Relaxed structures: AgAuS

Biaxial strain was applied to AgAuS in the (100) plane. Positive strain is tensile. Indices refer to the conventional cell of the ordered crystal (P21/m). The atoms and the rest of the lattice relaxed, so that the only stress is the imposed one.

AgAuS (P21/m), relaxed in r2SCAN+rVV10 (VASP):
{"group": "P2_1/m", "cell": {"a": 4.093, "b": 5.959, "c": 5.753, "beta": 109.88}, "sites": [["Ag", "2a", 0, 0, 0], ["Au", "2c", 0, 0, 0.5], ["S", "2e", 0.3281, 0.25, 0.8048]]}

AgAuS (P21/m), relaxed in HSE06+D3(BJ) (VASP):
{"group": "P2_1/m", "cell": {"a": 4.001, "b": 5.967, "c": 5.635, "beta": 108.52}, "sites": [["Ag", "2a", 0, 0, 0], ["Au", "2d", 0.5, 0, 0.5], ["S", "2e", 0.4823, 0.75, 0.8115]]}

AgAuS (P21/m), -2% biaxial strain in the (100) plane, relaxed in r2SCAN+D3(BJ) (our DFT code):
{"group": "P2_1/m", "cell": {"a": 4.12, "b": 5.838, "c": 5.631, "beta": 106.74}, "sites": [["Ag", "2a", 0, 0, 0], ["Au", "2c", 0, 0, 0.5], ["S", "2e", 0.3366, 0.25, 0.7969]]}

AgAuS (P21/m), -2% biaxial strain in the (100) plane, relaxed in rVV10 (our DFT code):
{"group": "P2_1/m", "cell": {"a": 4.208, "b": 5.929, "c": 5.74, "beta": 106.0}, "sites": [["Ag", "2a", 0, 0, 0], ["Au", "2c", 0, 0, 0.5], ["S", "2e", 0.3339, 0.25, 0.7954]]}

AgAuS (P21/m), -2% biaxial strain in the (100) plane, relaxed in r2SCAN+rVV10 (VASP):
{"group": "P2_1/m", "cell": {"a": 4.129, "b": 5.84, "c": 5.638, "beta": 106.55}, "sites": [["Ag", "2a", 0, 0, 0], ["Au", "2c", 0, 0, 0.5], ["S", "2e", 0.3349, 0.25, 0.7966]]}

AgAuS (P21/m), -2% biaxial strain in the (100) plane, relaxed in HSE06+D3(BJ) (VASP):
{"group": "P2_1/m", "cell": {"a": 4.011, "b": 5.845, "c": 5.665, "beta": 108.07}, "sites": [["Ag", "2a", 0, 0, 0], ["Au", "2c", 0, 0, 0.5], ["S", "2e", 0.3359, 0.25, 0.8]]}

AgAuS (P21/m), -1% biaxial strain in the (100) plane, relaxed in r2SCAN+D3(BJ) (our DFT code):
{"group": "P2_1/m", "cell": {"a": 4.102, "b": 5.898, "c": 5.688, "beta": 108.41}, "sites": [["Ag", "2a", 0, 0, 0], ["Au", "2c", 0, 0, 0.5], ["S", "2e", 0.3332, 0.25, 0.8013]]}

AgAuS (P21/m), -1% biaxial strain in the (100) plane, relaxed in rVV10 (our DFT code):
{"group": "P2_1/m", "cell": {"a": 4.189, "b": 5.99, "c": 5.797, "beta": 107.56}, "sites": [["Ag", "2a", 0, 0, 0], ["Au", "2c", 0, 0, 0.5], ["S", "2e", 0.3303, 0.25, 0.7993]]}

AgAuS (P21/m), -1% biaxial strain in the (100) plane, relaxed in r2SCAN+rVV10 (VASP):
{"group": "P2_1/m", "cell": {"a": 4.111, "b": 5.9, "c": 5.695, "beta": 108.24}, "sites": [["Ag", "2a", 0, 0, 0], ["Au", "2c", 0, 0, 0.5], ["S", "2e", 0.3316, 0.25, 0.8009]]}

AgAuS (P21/m), -1% biaxial strain in the (100) plane, relaxed in HSE06+D3(BJ) (VASP):
{"group": "P2_1/m", "cell": {"a": 4.01, "b": 5.905, "c": 5.723, "beta": 110.16}, "sites": [["Ag", "2a", 0, 0, 0], ["Au", "2c", 0, 0, 0.5], ["S", "2e", 0.332, 0.25, 0.8055]]}

AgAuS (P21/m), +1% biaxial strain in the (100) plane, relaxed in r2SCAN+D3(BJ) (our DFT code):
{"group": "P2_1/m", "cell": {"a": 4.067, "b": 6.017, "c": 5.725, "beta": 109.61}, "sites": [["Ag", "2a", 0, 0, 0], ["Au", "2d", 0.5, 0, 0.5], ["S", "2e", 0.4824, 0.75, 0.8086]]}

AgAuS (P21/m), +1% biaxial strain in the (100) plane, relaxed in rVV10 (our DFT code):
{"group": "P2_1/m", "cell": {"a": 4.156, "b": 6.111, "c": 5.895, "beta": 110.36}, "sites": [["Ag", "2a", 0, 0, 0], ["Au", "2d", 0.5, 0, 0.5], ["S", "2e", 0.4841, 0.75, 0.8069]]}

AgAuS (P21/m), +1% biaxial strain in the (100) plane, relaxed in r2SCAN+rVV10 (VASP):
{"group": "P2_1/m", "cell": {"a": 4.076, "b": 6.019, "c": 5.739, "beta": 109.7}, "sites": [["Ag", "2a", 0, 0, 0], ["Au", "2d", 0.5, 0, 0.5], ["S", "2e", 0.484, 0.75, 0.8086]]}

AgAuS (P21/m), +1% biaxial strain in the (100) plane, relaxed in HSE06+D3(BJ) (VASP):
{"group": "P2_1/m", "cell": {"a": 4.009, "b": 6.024, "c": 5.55, "beta": 106.56}, "sites": [["Ag", "2a", 0, 0, 0], ["Au", "2d", 0.5, 0, 0.5], ["S", "2e", 0.4913, 0.75, 0.8161]]}

AgAuS (P21/m), +2% biaxial strain in the (100) plane, relaxed in r2SCAN+D3(BJ) (our DFT code):
{"group": "P2_1/m", "cell": {"a": 4.051, "b": 6.077, "c": 5.646, "beta": 107.69}, "sites": [["Ag", "2a", 0, 0, 0], ["Au", "2d", 0.5, 0, 0.5], ["S", "2e", 0.4892, 0.75, 0.8122]]}

AgAuS (P21/m), +2% biaxial strain in the (100) plane, relaxed in rVV10 (our DFT code):
{"group": "P2_1/m", "cell": {"a": 4.143, "b": 6.171, "c": 5.813, "beta": 108.47}, "sites": [["Ag", "2a", 0, 0, 0], ["Au", "2d", 0.5, 0, 0.5], ["S", "2e", 0.4914, 0.75, 0.8107]]}

AgAuS (P21/m), +2% biaxial strain in the (100) plane, relaxed in r2SCAN+rVV10 (VASP):
{"group": "P2_1/m", "cell": {"a": 4.06, "b": 6.079, "c": 5.657, "beta": 107.76}, "sites": [["Ag", "2a", 0, 0, 0], ["Au", "2d", 0.5, 0, 0.5], ["S", "2e", 0.4908, 0.75, 0.8123]]}

AgAuS (P21/m), +2% biaxial strain in the (100) plane, relaxed in HSE06+D3(BJ) (VASP):
{"group": "P2_1/m", "cell": {"a": 4.006, "b": 6.083, "c": 5.443, "beta": 104.2}, "sites": [["Ag", "2a", 0, 0, 0], ["Au", "2d", 0.5, 0, 0.5], ["S", "2e", 0.4992, 0.75, 0.8212]]}

AgAuS (P21/m), +2% biaxial strain in the (100) plane, other dimensions held, relaxed in r2SCAN+D3(BJ) (our DFT code):
{"group": "P2_1/m", "cell": {"a": 4.094, "b": 6.077, "c": 5.861, "beta": 110.4}, "sites": [["Ag", "2a", 0, 0, 0], ["Au", "2c", 0, 0, 0.5], ["S", "2e", 0.3131, 0.25, 0.8022]]}

AgAuS (P21/m), +2% biaxial strain in the (100) plane, other dimensions held, relaxed in rVV10 (our DFT code):
{"group": "P2_1/m", "cell": {"a": 4.18, "b": 6.171, "c": 5.972, "beta": 109.53}, "sites": [["Ag", "2a", 0, 0, 0], ["Au", "2c", 0, 0, 0.5], ["S", "2e", 0.3104, 0.25, 0.8004]]}

AgAuS (P21/m), +2% biaxial strain in the (100) plane, other dimensions held, relaxed in r2SCAN+rVV10 (VASP):
{"group": "P2_1/m", "cell": {"a": 4.102, "b": 6.079, "c": 5.868, "beta": 110.27}, "sites": [["Ag", "2a", 0, 0, 0], ["Au", "2c", 0, 0, 0.5], ["S", "2e", 0.3115, 0.25, 0.802]]}

AgAuS (P21/m), +2% biaxial strain in the (100) plane, other dimensions held, relaxed in HSE06+D3(BJ) (VASP):
{"group": "P2_1/m", "cell": {"a": 4.019, "b": 6.083, "c": 5.723, "beta": 107.85}, "sites": [["Ag", "2a", 0, 0, 0], ["Au", "2d", 0.5, 0, 0.5], ["S", "2e", 0.4954, 0.75, 0.8073]]}
